Relaxed point defects in ZrNi4Si2 (P42/mnm)

Each is one defect in a periodic cell, named by the atoms that it adds and removes. Nearby atoms may have rearranged, and its site needn't be the most stable one. Unless it was free, the lattice is the bulk crystal's, which may come from another functional.

One interstitial C atom (CNi32Si16Zr8), relaxed in r2SCAN with the lattice free:
57
Lattice="-6.9063 -6.9884 0 -6.895 6.9772 0 6.9006 0.0056 -7.3305" pbc="T T T"
Si -1.507 -5.432 -5.52
Ni 0.624 -4.579 -5.52
Zr -3.47 -3.517 -5.52
Ni -0.616 -2.398 -5.52
Si -5.297 -1.46 -5.52
Si 1.497 -1.515 -5.52
Ni -2.456 -0.756 -5.52
Ni 4.531 -0.569 -5.52
Ni 2.342 0.635 -5.52
Ni -4.469 0.678 -5.52
Si -1.693 1.283 -5.52
Ni 0.542 2.305 -5.52
C -1.152 3.071 -5.52
Zr -3.406 3.521 -5.52
Ni -0.546 4.783 -5.52
Ni -2.839 -5.883 -3.693
Si -4.97 -5.027 -3.688
Ni -1.086 -4.109 -3.691
Ni -5.78 -2.873 -3.687
Si -1.934 -1.987 -3.68
Zr -6.868 0.03 -3.697
Zr -0.013 -0.009 -3.674
Si -4.956 1.994 -3.685
Ni -5.804 4.123 -3.684
Ni -4.077 5.903 -3.692
Ni -4.065 -1.098 -3.645
Ni -2.848 1.11 -3.62
Ni -1.128 2.943 -3.638
Si -1.947 5.128 -3.649
Ni -4.567 -6.352 -1.86
Ni -6.292 -4.577 -1.857
Zr -3.456 -3.478 -1.862
Ni -7.509 -2.371 -1.852
Ni -0.608 -2.365 -1.857
Si -5.396 -1.515 -1.851
Ni -2.359 -0.595 -1.88
Si -8.405 1.531 -1.879
Ni -6.287 2.405 -1.852
Si -5.39 5.468 -1.859
Ni -9.26 -0.6 -1.829
Ni -4.561 0.631 -1.849
Si -1.504 1.537 -1.831
Zr -3.45 3.505 -1.848
Si -1.952 -1.855 -0.06
Ni -10.966 -1.103 -0.064
Ni -9.749 1.105 -0.089
Ni -8.029 2.938 -0.072
Zr -6.873 -6.953 -0.012
Si -4.962 -4.989 -0.025
Ni -7.987 -4.115 -0.018
Ni -5.809 -2.86 -0.026
Si -8.835 -1.992 -0.03
Ni -4.083 -1.08 -0.017
Zr -6.913 -0.014 -0.035
Ni -2.834 1.1 -0.016
Si -4.964 1.956 -0.021
Ni -5.775 4.109 -0.023
